Relaxed structures: Pnma PtGe(001) on Imma Zn2SnO4(011) [spinel (111)]

3 cells of PtGe(001) on 2 of Zn2SnO4(011), with [100] along [100]; the film is strained by +4.0% and −4.2% in the plane and +0.4% along its normal. The learned potential PET-MAD placed the film on the substrate, for up to three pairs of terminations. DFT then relaxed up to 6 Å on each side of the interface, with the rest of the substrate held and the rest of the film rigid, and the same atoms of each slab alone.

The interface (24 Ge, 80 O, 24 Pt, 20 Sn and 40 Zn atoms), relaxed in r2SCAN+rVV10:
188
Lattice="5.9844 0 0 0 10.6713 0 0 0 50.4" pbc="T T F"
O 5.638 3.156 6.509
O 2.613 8.488 6.528
O 5.6 6.487 6.646
O 2.659 1.161 6.655
Zn 1.146 7.531 7.278
Zn 4.21 2.187 7.356
Zn 1.227 2.18 7.677
Sn 5.777 4.772 7.714
Zn 4.189 7.495 7.691
Sn 2.795 10.119 7.715
O 1.332 5.837 8.74
O 4.338 0.532 8.755
O 2.949 3.024 8.772
O 0.009 8.357 8.774
O 1.465 0.47 8.954
O 0.108 3.233 8.985
O 4.453 5.805 8.958
O 3.205 8.623 8.995
Zn 2.838 4.819 9.622
Zn 5.829 10.152 9.615
Sn 2.984 1.45 10.098
Sn 0.001 6.785 10.092
Zn 5.981 3.354 10.867
Zn 2.993 8.69 10.873
O 1.613 2.323 11.435
O 4.37 2.333 11.418
O 0.008 5.227 11.432
O 1.383 7.667 11.416
O 4.613 7.655 11.435
O 2.994 10.564 11.437
O 2.97 4.962 11.579
O 5.96 10.295 11.576
Zn 1.496 0.585 12.683
Zn 4.488 0.585 12.683
Sn 2.992 3.253 12.683
Zn 1.496 5.92 12.683
Zn 4.488 5.92 12.683
Sn 0 8.588 12.683
O 2.992 1.537 13.789
O 0 6.873 13.789
O 0 1.331 13.937
O 1.593 4.168 13.945
O 4.391 4.168 13.945
O 2.992 6.667 13.937
O 1.399 9.504 13.945
O 4.585 9.504 13.945
Zn 0 3.172 14.662
Zn 2.992 8.508 14.662
Sn 2.992 5.075 15.214
Sn 0 10.41 15.214
Zn 2.992 1.641 15.765
Zn 0 6.977 15.765
O 1.399 0.645 16.482
O 4.585 0.645 16.482
O 2.992 3.482 16.49
O 1.593 5.981 16.482
O 4.391 5.981 16.482
O 0 8.818 16.49
O 0 3.276 16.638
O 2.992 8.612 16.638
Sn 0 1.561 17.744
Zn 1.496 4.229 17.744
Zn 4.488 4.229 17.744
Sn 2.992 6.897 17.744
Zn 1.496 9.565 17.744
Zn 4.488 9.565 17.744
O 2.992 5.181 18.849
O 0 10.517 18.849
O 1.399 2.477 19.006
O 4.585 2.477 19.006
O 0 4.975 18.997
O 1.593 7.812 19.006
O 4.391 7.812 19.006
O 2.992 10.311 18.997
Zn 2.992 1.48 19.723
Zn 0 6.816 19.723
Sn 0 3.383 20.274
Sn 2.992 8.719 20.274
Zn 2.992 5.286 20.825
Zn 0 10.621 20.825
O 1.399 4.289 21.542
O 4.585 4.289 21.542
O 1.593 9.625 21.542
O 4.391 9.625 21.542
O 0 1.791 21.551
O 2.992 7.126 21.551
O 2.992 1.585 21.699
O 0 6.921 21.699
Zn 1.496 2.537 22.804
Zn 4.488 2.537 22.804
Sn 0 5.205 22.804
Zn 1.496 7.873 22.804
Zn 4.488 7.873 22.804
Sn 2.992 10.541 22.804
O 0 3.49 23.909
O 2.992 8.825 23.909
O 1.593 0.785 24.066
O 4.391 0.785 24.066
O 2.992 3.284 24.058
O 1.399 6.121 24.066
O 4.585 6.121 24.066
O 0 8.619 24.058
Zn 2.992 5.125 24.783
Zn 0 10.46 24.783
Sn 2.992 1.692 25.334
Sn 0 7.027 25.334
Zn 0 3.594 25.885
Zn 2.992 8.93 25.885
O 2.997 0.093 26.615
O 1.586 2.583 26.616
O 4.385 2.616 26.595
O 0.008 5.422 26.588
O 4.576 7.935 26.598
O 1.397 7.955 26.593
O 2.981 5.223 26.746
O 5.978 10.579 26.756
Zn 4.527 0.843 27.845
Zn 4.491 6.134 27.821
Sn 5.964 8.875 27.849
Zn 1.513 0.826 27.895
Sn 2.972 3.528 27.876
Zn 1.535 6.124 27.856
O 0.045 7.088 28.795
O 3.063 1.775 28.883
O 4.397 4.424 29.12
O 3.044 6.817 29.136
O 1.363 9.765 29.143
O 5.975 1.474 29.172
O 1.611 4.36 29.201
O 4.606 9.663 29.235
Zn 2.967 8.696 29.672
Zn 0.034 3.373 29.796
Sn 0.107 0.002 30.587
Sn 3.264 5.391 30.601
Zn 0.279 7.095 30.642
Zn 3.509 2.016 30.743
O 1.84 8.045 31.243
O 1.915 1.148 31.295
O 4.966 2.949 31.415
O 4.83 6.331 31.518
Ge 1.631 4.835 32.792
Ge 1.546 1.269 33.032
Ge 1.558 8.302 32.985
Pt 5.767 10.14 33.338
Pt 5.677 3.013 33.47
Pt 5.672 6.544 33.558
Pt 2.667 3.072 34.254
Pt 2.658 6.536 34.331
Pt 2.694 10.104 34.265
Ge 4.443 1.226 34.677
Ge 4.459 8.365 34.705
Ge 4.45 4.773 34.784
Ge 0.703 3.031 35.774
Ge 0.705 6.565 35.824
Ge 0.736 10.127 35.784
Pt 2.652 1.242 36.552
Pt 2.612 4.771 36.598
Pt 2.648 8.35 36.589
Pt 5.622 1.232 37.146
Pt 5.584 4.786 37.198
Pt 5.606 8.372 37.16
Ge 3.747 2.998 37.905
Ge 3.748 6.569 37.9
Ge 3.748 10.14 37.898
Ge 1.472 1.229 38.879
Ge 1.472 4.786 38.879
Ge 1.472 8.343 38.879
Pt 5.592 3.023 39.572
Pt 5.592 6.58 39.572
Pt 5.592 10.137 39.572
Pt 2.58 3.012 40.231
Pt 2.58 6.569 40.231
Pt 2.58 10.126 40.231
Ge 4.447 1.24 40.922
Ge 4.447 4.797 40.922
Ge 4.447 8.354 40.922
Ge 0.769 3.015 41.996
Ge 0.769 6.572 41.996
Ge 0.769 10.129 41.996
Pt 2.591 1.235 42.567
Pt 2.591 4.792 42.567
Pt 2.591 8.349 42.567
Pt 5.508 1.237 43.199
Pt 5.508 4.794 43.199
Pt 5.508 8.351 43.199
Ge 3.774 3.013 43.889
Ge 3.774 6.57 43.889
Ge 3.774 10.127 43.889

The strained slab of Pnma PtGe(001) alone (24 Ge and 24 Pt atoms), relaxed in r2SCAN+rVV10:
48
Lattice="5.9844 0 0 0 10.6713 0 0 0 25.6" pbc="T T F"
Ge 1.426 1.133 7.147
Ge 1.491 4.804 7.072
Ge 1.121 8.37 7.092
Pt 5.609 3.335 8.13
Pt 5.672 6.293 8.099
Pt 5.62 10.219 8.069
Pt 2.475 6.865 8.519
Pt 2.539 9.969 8.525
Pt 2.413 2.875 8.589
Ge 3.87 4.849 8.778
Ge 4.355 1.348 9.066
Ge 4.48 8.297 9.118
Ge 0.686 3.044 10.316
Ge 0.757 6.557 10.299
Ge 0.786 10.143 10.272
Pt 2.648 1.196 10.945
Pt 2.655 4.803 10.959
Pt 2.653 8.359 10.991
Pt 5.621 1.234 11.641
Pt 5.627 8.368 11.615
Pt 5.642 4.82 11.704
Ge 3.779 3.015 12.288
Ge 3.78 6.571 12.307
Ge 3.771 10.132 12.326
Ge 1.492 1.235 13.323
Ge 1.492 4.792 13.323
Ge 1.492 8.349 13.323
Pt 5.612 3.028 14.015
Pt 5.612 6.585 14.015
Pt 5.612 10.143 14.015
Pt 2.601 3.018 14.675
Pt 2.601 6.575 14.675
Pt 2.601 10.132 14.675
Ge 4.468 1.246 15.365
Ge 4.468 4.803 15.365
Ge 4.468 8.36 15.365
Ge 0.789 3.021 16.439
Ge 0.789 6.578 16.439
Ge 0.789 10.135 16.439
Pt 2.612 1.241 17.01
Pt 2.612 4.798 17.01
Pt 2.612 8.355 17.01
Pt 5.529 1.243 17.642
Pt 5.529 4.8 17.642
Pt 5.529 8.357 17.642
Ge 3.794 3.019 18.332
Ge 3.794 6.576 18.332
Ge 3.794 10.133 18.332

The interface (24 Ge, 80 O, 24 Pt, 20 Sn and 40 Zn atoms), relaxed in r2SCAN+rVV10:
188
Lattice="5.9844 0 0 0 10.6713 0 0 0 50.4" pbc="T T F"
O 0.385 3.166 6.515
O 3.375 8.499 6.518
O 3.368 1.16 6.65
O 0.375 6.496 6.653
Zn 1.829 2.198 7.309
Zn 4.825 7.536 7.305
Zn 4.784 2.167 7.691
Sn 0.211 4.777 7.716
Zn 1.789 7.5 7.696
Sn 3.202 10.115 7.715
O 1.658 0.525 8.741
O 4.651 5.859 8.739
O 3.006 3.026 8.778
O 0.009 8.362 8.78
O 4.524 0.464 8.96
O 5.816 3.26 8.986
O 1.532 5.799 8.962
O 2.813 8.6 8.988
Zn 3.155 4.82 9.619
Zn 0.162 10.155 9.619
Sn 3.001 1.45 10.096
Sn 0.007 6.785 10.096
Zn -0.001 3.353 10.867
Zn 2.991 8.686 10.87
O 1.611 2.333 11.413
O 4.368 2.323 11.439
O 5.977 5.226 11.432
O 1.374 7.657 11.438
O 4.604 7.669 11.415
O 2.985 10.561 11.432
O 3.014 4.961 11.577
O 0.022 10.297 11.577
Zn 1.496 0.585 12.682
Zn 4.488 0.585 12.682
Sn 2.992 3.253 12.682
Zn 1.496 5.92 12.682
Zn 4.488 5.92 12.682
Sn 0 8.588 12.682
O 2.992 1.537 13.788
O 0 6.873 13.788
O 0 1.331 13.936
O 1.593 4.168 13.944
O 4.391 4.168 13.944
O 2.992 6.667 13.936
O 1.399 9.504 13.944
O 4.585 9.504 13.944
Zn 0 3.172 14.662
Zn 2.992 8.508 14.662
Sn 2.992 5.075 15.213
Sn 0 10.41 15.213
Zn 2.992 1.641 15.764
Zn 0 6.977 15.764
O 1.399 0.645 16.481
O 4.585 0.645 16.481
O 2.992 3.482 16.489
O 1.593 5.981 16.481
O 4.391 5.981 16.481
O 0 8.818 16.489
O 0 3.276 16.637
O 2.992 8.612 16.637
Sn 0 1.561 17.743
Zn 1.496 4.229 17.743
Zn 4.488 4.229 17.743
Sn 2.992 6.897 17.743
Zn 1.496 9.565 17.743
Zn 4.488 9.565 17.743
O 2.992 5.181 18.848
O 0 10.517 18.848
O 1.399 2.477 19.004
O 4.585 2.477 19.004
O 0 4.975 18.996
O 1.593 7.812 19.004
O 4.391 7.812 19.004
O 2.992 10.311 18.996
Zn 2.992 1.48 19.722
Zn 0 6.816 19.722
Sn 0 3.383 20.273
Sn 2.992 8.719 20.273
Zn 2.992 5.286 20.824
Zn 0 10.621 20.824
O 0 1.791 21.55
O 1.399 4.289 21.541
O 4.585 4.289 21.541
O 2.992 7.126 21.55
O 1.593 9.625 21.541
O 4.391 9.625 21.541
O 2.992 1.585 21.698
O 0 6.921 21.698
Zn 1.496 2.537 22.803
Zn 4.488 2.537 22.803
Sn 0 5.205 22.803
Zn 1.496 7.873 22.803
Zn 4.488 7.873 22.803
Sn 2.992 10.541 22.803
O 0 3.49 23.909
O 2.992 8.825 23.909
O 1.593 0.785 24.065
O 4.391 0.785 24.065
O 2.992 3.284 24.057
O 1.399 6.121 24.065
O 4.585 6.121 24.065
O 0 8.619 24.057
Zn 2.992 5.125 24.782
Zn 0 10.46 24.782
Sn 2.992 1.692 25.333
Sn 0 7.027 25.333
Zn 0 3.594 25.884
Zn 2.992 8.93 25.884
O 2.986 0.087 26.587
O 1.595 2.621 26.592
O 4.4 2.6 26.597
O 5.981 5.429 26.614
O 1.407 7.918 26.615
O 4.591 7.951 26.594
O 0.014 10.56 26.744
O 2.999 5.246 26.757
Zn 4.489 0.803 27.819
Sn 3.01 3.54 27.846
Zn 4.452 6.177 27.846
Zn 1.459 0.785 27.86
Zn 1.482 6.165 27.895
Sn 0.02 8.865 27.872
O 2.947 1.752 28.793
O 5.915 7.112 28.881
O 5.935 1.477 29.143
O 1.626 4.433 29.138
O 4.574 9.764 29.105
O 4.369 4.326 29.234
O 3.009 6.811 29.182
O 1.378 9.69 29.203
Zn 0.023 3.357 29.673
Zn 2.961 8.712 29.795
Sn 5.695 0.043 30.604
Zn 2.705 1.759 30.639
Sn 2.883 5.327 30.585
Zn 5.472 7.359 30.741
O 1.161 2.733 31.243
O 1.079 6.486 31.295
O 4.048 8.348 31.412
O 4.147 1.012 31.516
Ge 1.367 10.184 32.783
Ge 1.442 2.984 32.985
Ge 1.458 6.619 33.028
Pt 3.221 4.819 33.336
Pt 3.312 8.362 33.466
Pt 3.306 1.217 33.557
Pt 0.345 1.215 34.326
Pt 0.308 4.785 34.266
Pt 0.339 8.424 34.252
Ge 4.528 3.04 34.699
Ge 4.545 6.577 34.676
Ge 4.538 10.123 34.782
Ge 2.296 1.24 35.824
Ge 2.268 4.803 35.781
Ge 2.302 8.377 35.771
Pt 0.354 3.03 36.585
Pt 0.352 6.596 36.55
Pt 0.392 10.127 36.595
Pt 3.368 6.576 37.144
Pt 3.381 3.045 37.157
Pt 3.404 10.128 37.196
Ge 5.24 1.248 37.898
Ge 5.24 4.819 37.894
Ge 5.242 8.35 37.902
Ge 1.532 3.035 38.877
Ge 1.532 6.592 38.877
Ge 1.532 10.149 38.877
Pt 3.396 1.242 39.569
Pt 3.396 4.799 39.569
Pt 3.396 8.356 39.569
Pt 0.423 1.252 40.229
Pt 0.423 4.809 40.229
Pt 0.423 8.367 40.229
Ge 4.541 3.024 40.919
Ge 4.541 6.581 40.919
Ge 4.541 10.138 40.919
Ge 2.235 1.249 41.993
Ge 2.235 4.806 41.993
Ge 2.235 8.363 41.993
Pt 0.412 3.029 42.564
Pt 0.412 6.586 42.564
Pt 0.412 10.143 42.564
Pt 3.48 3.027 43.196
Pt 3.48 6.584 43.196
Pt 3.48 10.141 43.196
Ge 5.214 1.251 43.886
Ge 5.214 4.808 43.886
Ge 5.214 8.365 43.886

The interface (24 Ge, 80 O, 24 Pt, 20 Sn and 40 Zn atoms), relaxed in r2SCAN+rVV10:
188
Lattice="5.9844 0 0 0 10.6713 0 0 0 51.2" pbc="T T F"
O 1.141 1.829 6.86
O 4.209 2.967 6.858
O 1.849 7.165 6.858
O 4.768 8.301 6.86
Zn 2.827 1.986 7.556
Zn 0.166 7.317 7.554
Sn 5.843 2.857 7.882
Sn 3.134 8.191 7.882
Zn 2.961 4.968 8.852
Zn 0.034 10.305 8.854
O 1.291 4.007 9.089
O 1.703 9.341 9.088
O 4.59 4.036 9.32
O 4.386 9.373 9.32
O 5.865 1.467 9.392
O 3.105 6.803 9.392
O 2.933 1.401 9.471
O 0.055 6.736 9.471
Sn 0.003 4.966 10.475
Sn 2.99 10.302 10.474
Zn 1.426 2.261 10.553
Zn 4.45 2.323 10.585
Zn 1.562 7.598 10.553
Zn 4.523 7.658 10.585
O 0.018 3.263 11.63
O 2.971 8.599 11.629
O 1.583 0.518 11.773
O 4.378 0.527 11.797
O 2.961 3.04 11.796
O 1.408 5.852 11.774
O 4.598 5.862 11.798
O 0.026 8.376 11.797
Zn 2.992 4.864 12.505
Zn 0 10.199 12.505
Sn 2.992 1.431 13.056
Sn 0 6.766 13.056
Zn 0 3.333 13.607
Zn 2.992 8.669 13.607
O 1.593 2.337 14.325
O 4.391 2.337 14.325
O 0 5.174 14.333
O 1.399 7.672 14.325
O 4.585 7.672 14.325
O 2.992 10.51 14.333
O 2.992 4.968 14.481
O 0 10.304 14.481
Zn 1.496 0.585 15.586
Zn 4.488 0.585 15.586
Sn 2.992 3.253 15.586
Zn 1.496 5.92 15.586
Zn 4.488 5.92 15.586
Sn 0 8.588 15.586
O 2.992 1.537 16.692
O 0 6.873 16.692
O 0 1.331 16.84
O 1.593 4.168 16.848
O 4.391 4.168 16.848
O 2.992 6.667 16.84
O 1.399 9.504 16.848
O 4.585 9.504 16.848
Zn 0 3.172 17.566
Zn 2.992 8.508 17.566
Sn 2.992 5.075 18.117
Sn 0 10.41 18.117
Zn 2.992 1.641 18.668
Zn 0 6.977 18.668
O 1.399 0.645 19.385
O 4.585 0.645 19.385
O 2.992 3.482 19.393
O 1.593 5.981 19.385
O 4.391 5.981 19.385
O 0 8.818 19.393
O 0 3.276 19.541
O 2.992 8.612 19.541
Sn 0 1.561 20.647
Zn 1.496 4.229 20.647
Zn 4.488 4.229 20.647
Sn 2.992 6.897 20.647
Zn 1.496 9.565 20.647
Zn 4.488 9.565 20.647
O 2.992 5.181 21.752
O 0 10.517 21.752
O 1.399 2.477 21.909
O 4.585 2.477 21.909
O 0 4.975 21.901
O 1.593 7.812 21.909
O 4.391 7.812 21.909
O 2.992 10.311 21.901
Zn 2.992 1.48 22.626
Zn 0 6.816 22.626
Sn 0 3.383 23.177
Sn 2.992 8.719 23.177
Zn 2.992 5.286 23.728
Zn 0 10.621 23.728
O 1.399 4.289 24.445
O 4.585 4.289 24.445
O 1.593 9.625 24.445
O 4.391 9.625 24.445
O 0 1.791 24.454
O 2.992 7.126 24.454
O 2.992 1.585 24.602
O 0 6.921 24.602
Zn 1.496 2.537 25.707
Zn 4.488 2.537 25.707
Sn 0 5.205 25.707
Zn 1.496 7.873 25.707
Zn 4.488 7.873 25.707
Sn 2.992 10.541 25.707
O 5.975 3.491 26.814
O 2.999 8.812 26.796
O 2.978 3.275 26.944
O 1.581 0.796 26.959
O 4.376 0.802 26.972
O 1.401 6.133 26.962
O 4.586 6.146 26.96
O 5.976 8.64 26.97
Zn 3.004 5.1 27.62
Zn 5.975 10.489 27.674
Sn 0.005 7.051 28.215
Sn 2.955 1.713 28.257
Zn 5.942 3.474 28.806
Zn 3.048 8.892 28.758
O 2.977 0.028 29.416
O 5.96 5.366 29.41
O 4.32 2.571 29.537
O 1.46 7.884 29.48
O 1.595 2.587 29.571
O 3.056 5.12 29.599
O 4.659 7.888 29.614
O 0.004 10.506 29.676
Zn 1.632 5.965 30.415
Zn 4.467 0.749 30.631
Zn 4.462 6.064 30.56
Zn 1.324 0.881 30.736
Sn 0.15 8.767 30.895
Sn 2.999 3.321 31.102
O 5.804 1.863 31.692
O 0.587 6.746 31.723
O 2.908 1.263 31.781
O 4.087 6.241 32.435
Ge 5.726 6.143 33.21
Ge 5.388 2.322 33.344
Ge 5.147 9.498 33.411
Pt 3.332 0.693 33.935
Pt 3.423 3.967 33.902
Pt 3.302 7.843 34.022
Pt 0.418 4.234 34.548
Pt 0.364 0.558 34.75
Pt 0.386 7.823 34.797
Ge 2.139 2.401 35.22
Ge 2.258 5.911 35.184
Ge 2.219 9.569 35.261
Ge 4.407 0.648 36.245
Ge 4.512 4.199 36.197
Ge 4.467 7.75 36.302
Pt 0.37 2.461 36.981
Pt 0.432 5.95 37.002
Pt 0.395 9.524 37.089
Pt 3.362 2.445 37.609
Pt 3.399 5.934 37.612
Pt 3.355 9.544 37.632
Ge 1.493 0.677 38.36
Ge 1.505 4.193 38.359
Ge 1.517 7.723 38.355
Ge 5.217 2.428 39.338
Ge 5.217 5.985 39.338
Ge 5.217 9.542 39.338
Pt 3.352 0.634 40.03
Pt 3.352 4.191 40.03
Pt 3.352 7.748 40.03
Pt 0.341 0.645 40.69
Pt 0.341 4.202 40.69
Pt 0.341 7.759 40.69
Ge 2.208 2.417 41.38
Ge 2.208 5.974 41.38
Ge 2.208 9.531 41.38
Ge 4.514 0.642 42.455
Ge 4.514 4.199 42.455
Ge 4.514 7.756 42.455
Pt 0.352 2.422 43.025
Pt 0.352 5.979 43.025
Pt 0.352 9.536 43.025
Pt 3.268 2.42 43.657
Pt 3.268 5.977 43.657
Pt 3.268 9.534 43.657
Ge 1.534 0.644 44.348
Ge 1.534 4.201 44.348
Ge 1.534 7.758 44.348
